Relaxed crystal structures

SrBiS2F (P4/nmm), relaxed in HSE06+D3:
{"group": "P4/nmm", "origin": 2, "cell": {"a": 3.986, "c": 13.756}, "sites": [["Sr", "2c", 0.25, 0.25, 0.1048], ["Bi", "2c", 0.25, 0.25, 0.6292], ["S", "2c", 0.25, 0.25, 0.3895], ["S", "2c", 0.25, 0.25, 0.808], ["F", "2a", 0.75, 0.25, 0]]}

CaBiS2F (P4/nmm), relaxed in HSE06+D3:
{"group": "P4/nmm", "origin": 2, "cell": {"a": 3.893, "c": 13.569}, "sites": [["Ca", "2c", 0.25, 0.25, 0.0966], ["Bi", "2c", 0.25, 0.25, 0.6345], ["S", "2c", 0.25, 0.25, 0.3908], ["S", "2c", 0.25, 0.25, 0.8167], ["F", "2a", 0.75, 0.25, 0]]}

BaBiS2F (P4/nmm), relaxed in HSE06+D3:
{"group": "P4/nmm", "origin": 2, "cell": {"a": 4.09, "c": 14.15}, "sites": [["Ba", "2c", 0.25, 0.25, 0.1134], ["Bi", "2c", 0.25, 0.25, 0.6224], ["S", "2c", 0.25, 0.25, 0.3917], ["S", "2c", 0.25, 0.25, 0.7956], ["F", "2a", 0.75, 0.25, 0]]}

SrSbS2F (P4/nmm), relaxed in HSE06+D3:
{"group": "P4/nmm", "origin": 2, "cell": {"a": 3.922, "c": 13.575}, "sites": [["Sr", "2c", 0.25, 0.25, 0.1081], ["Sb", "2c", 0.25, 0.25, 0.6288], ["S", "2c", 0.25, 0.25, 0.3839], ["S", "2c", 0.25, 0.25, 0.803], ["F", "2a", 0.75, 0.25, 0]]}

CaBiSe2F (P4/nmm), relaxed in HSE06+D3:
{"group": "P4/nmm", "origin": 2, "cell": {"a": 4.002, "c": 14.159}, "sites": [["Ca", "2c", 0.25, 0.25, 0.0901], ["Bi", "2c", 0.25, 0.25, 0.6366], ["Se", "2c", 0.25, 0.25, 0.3982], ["Se", "2c", 0.25, 0.25, 0.8205], ["F", "2a", 0.75, 0.25, 0]]}
